Relaxed structures from a DFT study of CF2 adsorbed on 4H-SiC(0001), with one OH on each top Si atom

They can include metastable forms and reference structures, such as a clean host or a free molecule. Learned potentials proposed many of the starting structures, and made any amorphous part.

A slab (C49F2H24O12Si48), relaxed in r2SCAN+rVV10 with the first 36 atoms held:
135
Lattice="10.6518 0 0 -5.3259 9.2248 0 0 0 28" pbc="T T F"
H 0 0 5
H 5.326 0 5
H 2.663 1.538 5
H 7.989 1.538 5
H 0 3.075 5
H 5.326 3.075 5
H -2.663 4.613 5
H 2.663 4.613 5
H 0 6.15 5
H 5.326 6.15 5
H -2.663 7.688 5
H 2.663 7.688 5
C 0 0 6.098
C 5.326 0 6.098
C 2.663 1.537 6.098
C 7.989 1.537 6.098
C 0 3.075 6.098
C 5.326 3.075 6.098
C -2.663 4.612 6.098
C 2.663 4.612 6.098
C 0 6.15 6.098
C 5.326 6.15 6.098
C -2.663 7.687 6.098
C 2.663 7.687 6.098
Si 3.551 0 6.729
Si 8.877 0 6.729
Si 0.888 1.537 6.729
Si 6.213 1.537 6.729
Si -1.775 3.075 6.729
Si 3.551 3.075 6.729
Si 0.888 4.612 6.729
Si 6.213 4.612 6.729
Si -1.775 6.15 6.729
Si 3.551 6.15 6.729
Si -4.438 7.687 6.729
Si 0.888 7.687 6.729
C 3.552 0 8.617
C 8.876 0.002 8.617
C 0.888 1.536 8.616
C 6.214 1.536 8.617
C -1.776 3.076 8.617
C 3.552 3.076 8.617
C 0.888 4.612 8.615
C 6.214 4.611 8.618
C -1.776 6.149 8.618
C 3.551 6.152 8.616
C -4.437 7.686 8.616
C 0.888 7.686 8.617
Si 2.664 1.539 9.244
Si 7.988 1.54 9.248
Si 0 3.074 9.244
Si 5.327 3.073 9.248
Si -2.664 4.612 9.249
Si 2.663 4.615 9.244
Si 0 6.148 9.246
Si 5.327 6.149 9.245
Si -2.662 7.688 9.246
Si 2.663 7.69 9.246
Si -5.325 9.223 9.244
Si 0.001 9.223 9.247
C 2.663 1.541 11.126
C 7.989 1.543 11.133
C 0.001 3.072 11.125
C 5.327 3.07 11.133
C -2.665 4.613 11.136
C 2.663 4.618 11.125
C -0.001 6.145 11.129
C 5.327 6.147 11.127
C -2.662 7.691 11.129
C 2.663 7.693 11.13
C 0.002 9.22 11.13
C 5.327 9.219 11.126
Si 1.776 0.005 11.76
Si 7.103 0.008 11.77
Si -0.885 1.531 11.76
Si 4.438 1.53 11.761
Si 1.776 3.082 11.758
Si 7.1 3.078 11.779
Si -0.888 4.605 11.765
Si 4.438 4.609 11.759
Si -3.55 6.156 11.765
Si 1.775 6.157 11.762
Si -0.887 7.681 11.765
Si 4.438 7.681 11.763
C -0.877 1.521 13.642
C 1.784 3.093 13.647
C 4.442 4.602 13.645
C 1.782 0.015 13.65
C 7.11 0.019 13.664
C 4.442 1.518 13.652
C 7.102 3.086 13.687
C -0.883 4.593 13.658
C -3.544 6.166 13.657
C 1.779 6.167 13.651
C -0.881 7.671 13.658
C 4.444 7.671 13.656
Si 2.671 1.556 14.253
Si 8.015 1.551 14.289
Si 0.016 3.052 14.259
Si 5.322 3.06 14.261
Si -2.65 4.633 14.274
Si 2.673 4.634 14.258
Si 0.012 6.129 14.264
Si 5.338 6.131 14.263
Si -2.65 7.707 14.264
Si 2.675 7.704 14.267
Si -5.312 9.207 14.258
Si 0.014 9.206 14.266
O 2.77 1.641 15.906
O 8.242 1.58 15.911
O 0.121 2.964 15.907
O 5.264 3.012 15.919
O -2.549 4.72 15.923
O 2.764 4.707 15.907
O 5.446 6.044 15.911
O 0.117 6.05 15.913
O -2.554 7.788 15.913
O 2.771 7.763 15.916
O -5.189 9.126 15.906
O 0.117 9.138 15.915
H 4.425 2.612 16.219
H 1.966 2.011 16.306
H -0.665 2.537 16.289
H 1.969 5.093 16.308
H 7.328 5.144 16.325
H -0.676 5.669 16.322
H 4.649 5.674 16.323
H 1.97 8.125 16.326
H -3.356 8.159 16.315
H -0.683 8.781 16.332
H 4.647 8.815 16.329
H 7.554 1.862 16.568
C 6.466 2.522 17.902
F 6.44 3.756 18.319
F 5.421 1.954 18.436

A slab (C49F2H24O12Si48), relaxed in r2SCAN+rVV10 with the first 36 atoms held:
135
Lattice="10.6518 0 0 -5.3259 9.2248 0 0 0 28" pbc="T T F"
H 0 0 5
H 5.326 0 5
H 2.663 1.538 5
H 7.989 1.538 5
H 0 3.075 5
H 5.326 3.075 5
H -2.663 4.613 5
H 2.663 4.613 5
H 0 6.15 5
H 5.326 6.15 5
H -2.663 7.688 5
H 2.663 7.688 5
C 0 0 6.098
C 5.326 0 6.098
C 2.663 1.537 6.098
C 7.989 1.537 6.098
C 0 3.075 6.098
C 5.326 3.075 6.098
C -2.663 4.612 6.098
C 2.663 4.612 6.098
C 0 6.15 6.098
C 5.326 6.15 6.098
C -2.663 7.687 6.098
C 2.663 7.687 6.098
Si 3.551 0 6.729
Si 8.877 0 6.729
Si 0.888 1.537 6.729
Si 6.213 1.537 6.729
Si -1.775 3.075 6.729
Si 3.551 3.075 6.729
Si 0.888 4.612 6.729
Si 6.213 4.612 6.729
Si -1.775 6.15 6.729
Si 3.551 6.15 6.729
Si -4.438 7.687 6.729
Si 0.888 7.687 6.729
C 3.55 -0.001 8.618
C 8.877 0.002 8.617
C 0.889 1.536 8.616
C 6.214 1.536 8.617
C -1.776 3.077 8.617
C 3.552 3.075 8.617
C 0.888 4.611 8.616
C 6.214 4.611 8.617
C -1.776 6.151 8.617
C 3.552 6.151 8.617
C -4.438 7.686 8.618
C 0.888 7.686 8.616
Si 0.001 -0.001 9.245
Si 2.664 1.538 9.246
Si 7.989 1.54 9.246
Si 0 3.073 9.245
Si 5.327 3.073 9.247
Si -2.664 4.615 9.248
Si 2.664 4.614 9.244
Si 0 6.149 9.244
Si 5.328 6.148 9.248
Si -2.664 7.687 9.249
Si 2.663 7.69 9.244
Si 0 9.223 9.246
C 2.664 1.541 11.129
C 7.989 1.543 11.13
C 0.001 3.07 11.126
C 5.328 3.07 11.13
C -2.663 4.618 11.133
C 2.663 4.616 11.126
C 0.001 6.147 11.126
C 5.327 6.145 11.133
C -2.664 7.688 11.136
C 2.663 7.693 11.125
C -5.324 9.222 11.127
C -0.001 9.22 11.129
Si 1.776 0.006 11.765
Si 7.101 0.007 11.762
Si 4.439 1.531 11.765
Si 9.764 1.531 11.763
Si 1.776 3.08 11.76
Si 7.103 3.083 11.77
Si -0.885 4.606 11.76
Si 4.438 4.605 11.761
Si -3.551 6.153 11.779
Si 1.776 6.157 11.758
Si -0.888 7.68 11.766
Si 4.438 7.684 11.759
C -0.877 4.596 13.642
C 1.784 6.168 13.647
C 4.442 7.677 13.645
C 1.782 0.017 13.657
C 7.105 0.017 13.651
C 4.445 1.521 13.658
C 9.769 1.521 13.656
C 1.782 3.09 13.65
C 7.109 3.094 13.664
C 4.442 4.593 13.652
C -3.55 6.161 13.688
C -0.883 7.668 13.658
Si 2.676 1.558 14.264
Si 8.001 1.554 14.267
Si 0.014 3.057 14.259
Si 5.34 3.057 14.266
Si -2.637 4.626 14.289
Si 2.672 4.63 14.253
Si 0.016 6.127 14.259
Si 5.321 6.135 14.261
Si -2.65 7.708 14.275
Si 2.674 7.709 14.258
Si -5.314 9.206 14.263
Si 0.012 9.204 14.264
O 2.771 1.638 15.913
O 8.097 1.612 15.916
O 0.137 2.976 15.906
O 5.443 2.989 15.915
O -2.41 4.655 15.911
O 2.771 4.716 15.906
O 0.122 6.038 15.907
O 5.265 6.086 15.918
O -2.549 7.796 15.923
O 2.765 7.783 15.907
O -5.207 9.118 15.911
O 0.117 9.126 15.913
H 4.426 5.685 16.219
H 1.969 2.01 16.314
H 7.295 1.973 16.326
H 4.643 2.633 16.333
H -0.678 2.665 16.329
H 1.967 5.087 16.306
H -0.664 5.611 16.29
H -3.324 8.222 16.325
H 1.969 8.168 16.308
H -0.675 8.745 16.323
H 4.647 8.75 16.322
H 7.553 4.938 16.566
C 6.465 5.602 17.909
F 6.439 6.837 18.322
F 5.417 5.037 18.439

A slab (C49F2H24O12Si48), relaxed in r2SCAN+rVV10 with the first 36 atoms held:
135
Lattice="10.6518 0 0 -5.3259 9.2248 0 0 0 28" pbc="T T F"
H 0 0 5
H 5.326 0 5
H 2.663 1.538 5
H 7.989 1.538 5
H 0 3.075 5
H 5.326 3.075 5
H -2.663 4.613 5
H 2.663 4.613 5
H 0 6.15 5
H 5.326 6.15 5
H -2.663 7.688 5
H 2.663 7.688 5
C 0 0 6.098
C 5.326 0 6.098
C 2.663 1.537 6.098
C 7.989 1.537 6.098
C 0 3.075 6.098
C 5.326 3.075 6.098
C -2.663 4.612 6.098
C 2.663 4.612 6.098
C 0 6.15 6.098
C 5.326 6.15 6.098
C -2.663 7.687 6.098
C 2.663 7.687 6.098
Si 3.551 0 6.729
Si 8.877 0 6.729
Si 0.888 1.537 6.729
Si 6.213 1.537 6.729
Si -1.775 3.075 6.729
Si 3.551 3.075 6.729
Si 0.888 4.612 6.729
Si 6.213 4.612 6.729
Si -1.775 6.15 6.729
Si 3.551 6.15 6.729
Si -4.438 7.687 6.729
Si 0.888 7.687 6.729
C 3.552 0.001 8.617
C 8.876 0 8.617
C 0.888 1.536 8.615
C 6.213 1.536 8.617
C -1.776 3.075 8.617
C 3.551 3.077 8.617
C 0.888 4.611 8.617
C 6.214 4.611 8.616
C -1.774 6.15 8.617
C 3.55 6.151 8.617
C -4.438 7.686 8.616
C 0.888 7.686 8.617
Si 2.663 1.539 9.244
Si 7.988 1.538 9.248
Si 0 3.073 9.245
Si 5.326 3.074 9.246
Si -2.663 4.613 9.245
Si 2.663 4.615 9.248
Si 0.001 6.148 9.247
Si 5.326 6.148 9.245
Si -2.662 7.689 9.245
Si 2.662 7.689 9.249
Si -5.326 9.223 9.244
Si 0.001 9.223 9.248
C 2.663 1.542 11.126
C 7.988 1.539 11.133
C 0 3.07 11.127
C 5.326 3.072 11.129
C -2.663 4.615 11.127
C 2.662 4.618 11.132
C 0.001 6.146 11.131
C 5.326 6.145 11.127
C -2.662 7.691 11.127
C 2.663 7.691 11.134
C 0.002 9.22 11.132
C 5.326 9.221 11.126
Si 1.776 0.006 11.759
Si 7.102 0.004 11.775
Si 4.438 1.533 11.762
Si 9.764 1.53 11.763
Si 1.775 3.08 11.761
Si 7.101 3.08 11.765
Si -0.887 4.605 11.76
Si 4.438 4.607 11.765
Si -3.55 6.155 11.76
Si 1.776 6.157 11.772
Si -0.888 7.682 11.764
Si 4.44 7.682 11.762
C 1.782 0.015 13.648
C 4.443 1.524 13.648
C -3.543 6.164 13.65
C 4.448 7.672 13.647
C 7.108 0.01 13.674
C 9.77 1.52 13.654
C 1.78 3.088 13.651
C 7.107 3.089 13.657
C -0.882 4.593 13.651
C 4.443 4.598 13.659
C 1.779 6.164 13.673
C -0.883 7.671 13.655
Si 2.676 1.553 14.258
Si 8.003 1.554 14.272
Si 0.013 3.052 14.259
Si 5.338 3.055 14.266
Si -2.651 4.629 14.258
Si 2.675 4.622 14.267
Si 0.005 6.131 14.258
Si 5.341 6.134 14.261
Si -2.653 7.705 14.261
Si 2.686 7.701 14.286
Si -5.311 9.204 14.259
Si 0.007 9.21 14.271
O 2.774 1.614 15.908
O 8.128 1.643 15.917
O 0.118 2.983 15.911
O 5.444 2.978 15.913
O -2.537 4.718 15.909
O 2.781 4.654 15.918
O 0.04 6.022 15.917
O 5.471 6.053 15.908
O 2.905 7.736 15.911
O -2.564 7.781 15.911
O -5.208 9.129 15.908
O 0.055 9.164 15.913
H 7.312 1.945 16.344
H 1.963 1.952 16.319
H -0.681 2.612 16.319
H 4.644 2.615 16.325
H 7.314 5.083 16.319
H -0.786 5.631 16.258
H 4.658 5.751 16.34
H -3.374 8.139 16.309
H 4.643 8.746 16.305
H -0.779 8.864 16.305
H 1.937 4.825 16.358
H 2.16 7.711 16.551
C 0.978 7.095 17.981
F -0.182 7.536 18.365
F 1.092 5.912 18.528

A slab (C49F2H24O12Si48), relaxed in r2SCAN+rVV10 with the first 36 atoms held:
135
Lattice="10.6518 0 0 -5.3259 9.2248 0 0 0 28" pbc="T T F"
H 0 0 5
H 5.326 0 5
H 2.663 1.538 5
H 7.989 1.538 5
H 0 3.075 5
H 5.326 3.075 5
H -2.663 4.613 5
H 2.663 4.613 5
H 0 6.15 5
H 5.326 6.15 5
H -2.663 7.688 5
H 2.663 7.688 5
C 0 0 6.098
C 5.326 0 6.098
C 2.663 1.537 6.098
C 7.989 1.537 6.098
C 0 3.075 6.098
C 5.326 3.075 6.098
C -2.663 4.612 6.098
C 2.663 4.612 6.098
C 0 6.15 6.098
C 5.326 6.15 6.098
C -2.663 7.687 6.098
C 2.663 7.687 6.098
Si 3.551 0 6.729
Si 8.877 0 6.729
Si 0.888 1.537 6.729
Si 6.213 1.537 6.729
Si -1.775 3.075 6.729
Si 3.551 3.075 6.729
Si 0.888 4.612 6.729
Si 6.213 4.612 6.729
Si -1.775 6.15 6.729
Si 3.551 6.15 6.729
Si -4.438 7.687 6.729
Si 0.888 7.687 6.729
C 8.875 0.001 8.618
C 0.886 1.538 8.617
C 6.215 1.538 8.618
C 3.552 3.075 8.614
C 8.875 3.074 8.618
C 0.887 4.612 8.616
C 6.215 4.613 8.62
C -1.776 6.148 8.618
C 3.552 6.152 8.614
C -4.439 7.689 8.617
C 0.888 7.684 8.619
C -1.773 9.223 8.613
Si -0.002 0.003 9.248
Si 2.664 1.536 9.239
Si -0.003 3.076 9.249
Si 5.327 3.075 9.246
Si -2.661 4.61 9.249
Si 2.664 4.614 9.24
Si -0.001 6.146 9.25
Si 5.326 6.152 9.244
Si -2.662 7.688 9.242
Si 2.664 7.687 9.248
Si 0.002 9.224 9.246
Si 7.989 1.537 9.253
C 5.33 -0.001 11.128
C 10.648 0.004 11.132
C 2.664 1.534 11.112
C 7.991 1.537 11.141
C -0.003 3.077 11.131
C 5.325 3.076 11.132
C -2.66 4.608 11.142
C 2.664 4.616 11.114
C -0.004 6.145 11.136
C 5.327 6.153 11.129
C -2.661 7.689 11.123
C 2.664 7.686 11.133
Si 1.778 3.074 11.746
Si -3.548 6.155 11.747
Si 1.773 0.003 11.754
Si -0.882 1.545 11.787
Si 4.434 1.535 11.756
Si 7.098 3.069 11.768
Si -0.881 4.606 11.789
Si 4.432 4.615 11.757
Si 1.774 6.146 11.763
Si -0.885 7.689 11.761
Si 4.438 7.691 11.768
Si 1.778 9.221 11.774
C 1.775 0.006 13.638
C 4.44 1.538 13.64
C 1.792 3.074 13.599
C 4.437 4.622 13.65
C 1.772 6.14 13.647
C -3.541 6.16 13.646
C -0.883 7.699 13.648
C -0.876 1.549 13.677
C 7.101 3.07 13.68
C -0.881 4.611 13.715
C 4.446 7.69 13.668
C 1.785 9.215 13.67
Si 2.665 1.555 14.242
Si -2.66 4.615 14.183
Si 5.333 6.151 14.227
Si -2.649 7.719 14.248
Si 0.012 0.015 14.276
Si 5.336 0.015 14.265
Si 8.015 1.522 14.283
Si 5.313 3.074 14.268
Si 2.656 4.594 14.253
Si 0.01 6.174 14.279
Si 2.672 7.664 14.28
Si 0.065 3.065 14.379
O 5.415 0.07 15.915
O 8.114 1.513 15.926
O 2.728 1.585 15.892
O 0.291 3.08 15.945
O 5.362 3.085 15.911
O 2.688 4.538 15.9
O 5.565 6.068 15.896
O 0.093 6.278 15.925
O 2.776 7.575 15.919
O -2.558 7.737 15.896
O -5.186 9.202 15.917
O 7.746 4.799 15.958
H 1.877 1.93 16.244
H 1.838 4.151 16.223
H 6.835 5.287 16.156
H 4.606 0.391 16.337
H 4.482 3.104 16.316
H -0.588 6.827 16.338
H 1.988 7.188 16.33
H -3.306 8.163 16.34
H 10.083 0.431 16.393
H 7.291 1.275 16.378
H 4.764 5.988 16.434
H -1.285 3.809 16.805
C -2.193 4.347 17.121
F 7.616 3.606 17.843
F -1.918 5.443 17.847

A slab (C49F2H24O12Si48), relaxed in r2SCAN+rVV10 with the first 36 atoms held:
135
Lattice="10.6518 0 0 -5.3259 9.2248 0 0 0 28" pbc="T T F"
H 0 0 5
H 5.326 0 5
H 2.663 1.538 5
H 7.989 1.538 5
H 0 3.075 5
H 5.326 3.075 5
H -2.663 4.613 5
H 2.663 4.613 5
H 0 6.15 5
H 5.326 6.15 5
H -2.663 7.688 5
H 2.663 7.688 5
C 0 0 6.098
C 5.326 0 6.098
C 2.663 1.537 6.098
C 7.989 1.537 6.098
C 0 3.075 6.098
C 5.326 3.075 6.098
C -2.663 4.612 6.098
C 2.663 4.612 6.098
C 0 6.15 6.098
C 5.326 6.15 6.098
C -2.663 7.687 6.098
C 2.663 7.687 6.098
Si 3.551 0 6.729
Si 8.877 0 6.729
Si 0.888 1.537 6.729
Si 6.213 1.537 6.729
Si -1.775 3.075 6.729
Si 3.551 3.075 6.729
Si 0.888 4.612 6.729
Si 6.213 4.612 6.729
Si -1.775 6.15 6.729
Si 3.551 6.15 6.729
Si -4.438 7.687 6.729
Si 0.888 7.687 6.729
C 3.55 -0.001 8.618
C 8.877 0.002 8.616
C 0.888 1.538 8.616
C 6.214 1.536 8.617
C -1.776 3.077 8.618
C 3.552 3.075 8.616
C 0.888 4.612 8.616
C 6.214 4.611 8.618
C -1.775 6.151 8.618
C 3.552 6.151 8.617
C -4.438 7.686 8.617
C 0.888 7.686 8.616
Si 0.001 0 9.245
Si 2.663 1.539 9.245
Si 7.989 1.539 9.246
Si 0 3.074 9.246
Si 5.327 3.073 9.246
Si -2.663 4.614 9.249
Si 2.664 4.614 9.244
Si 0 6.149 9.245
Si 5.328 6.148 9.247
Si -2.664 7.687 9.25
Si 2.663 7.689 9.243
Si 0 9.222 9.246
C 2.664 1.541 11.128
C 7.989 1.542 11.13
C 0 3.072 11.128
C 5.328 3.07 11.13
C -2.662 4.617 11.137
C 2.664 4.616 11.124
C 0.001 6.147 11.128
C 5.328 6.146 11.132
C -2.664 7.688 11.137
C 2.663 7.693 11.123
C -5.324 9.223 11.126
C -0.001 9.22 11.129
Si 1.776 0.006 11.765
Si 7.1 0.005 11.762
Si 4.439 1.532 11.764
Si 9.765 1.532 11.763
Si 1.776 3.081 11.761
Si 7.103 3.08 11.767
Si -0.883 4.609 11.766
Si 4.438 4.606 11.761
Si -3.552 6.152 11.778
Si 1.778 6.156 11.758
Si -0.887 7.681 11.768
Si 4.438 7.685 11.757
C 1.78 3.09 13.649
C 4.441 4.596 13.648
C 1.784 6.166 13.643
C 4.441 7.679 13.639
C 1.782 0.016 13.655
C 7.103 0.015 13.651
C 4.444 1.523 13.654
C 9.77 1.523 13.653
C 7.107 3.089 13.664
C -0.88 4.602 13.659
C -3.551 6.159 13.691
C -0.883 7.671 13.661
Si 8.002 1.547 14.268
Si 2.675 1.558 14.264
Si 0.015 3.054 14.267
Si 5.333 3.06 14.265
Si -2.649 4.62 14.263
Si 2.673 4.63 14.256
Si 0.023 6.137 14.268
Si 5.314 6.138 14.268
Si -2.651 7.709 14.271
Si 2.675 7.707 14.257
Si -5.315 9.206 14.262
Si 0.011 9.21 14.267
O 2.779 1.63 15.911
O 8.129 1.593 15.91
O 0.148 2.964 15.911
O 5.443 3.006 15.908
O -2.414 4.569 15.906
O 2.771 4.705 15.905
O 0.213 6.097 15.906
O 5.304 6.112 15.912
O -2.547 7.769 15.919
O 2.784 7.779 15.903
O -5.204 9.124 15.908
O 0.119 9.152 15.914
H 1.978 1.995 16.321
H -0.638 2.596 16.342
H 4.644 2.673 16.343
H 1.971 5.079 16.309
H 4.483 5.736 16.272
H -3.337 8.147 16.337
H 1.981 8.125 16.322
H 4.655 8.748 16.323
H -0.689 8.832 16.342
H 7.356 1.941 16.378
H -0.55 5.901 16.466
C 7.766 4.836 17.131
H 6.837 5.399 17.157
F 7.627 3.674 17.829
F -1.908 5.538 17.808
